Relaxed structures from a DFT study of gaseous ReF6; name: rhenium hexafluoride

They can include metastable forms and fragments. An ion may have rearranged or come apart. Learned potentials proposed many of the starting structures.

The cation of ReF6 (6 F and 1 Re atoms, charge +1, singlet), relaxed in ωB97X-D3(BJ):
7
pbc="F F F"
Re 0 -0.001 0
F 0.469 -1.685 0.353
F -1.578 -0.566 -0.61
F -0.468 1.683 -0.353
F 0.687 -0.152 -1.638
F 1.577 0.567 0.609
F -0.687 0.153 1.639

The anion of ReF6 (6 F and 1 Re atoms, charge -1, triplet), relaxed in ωB97X-D3(BJ):
7
pbc="F F F"
Re 0 0 0
F 0.497 -1.77 0.38
F -1.702 -0.621 -0.666
F -0.498 1.769 -0.381
F 0.732 -0.165 -1.72
F 1.701 0.621 0.666
F -0.731 0.165 1.721
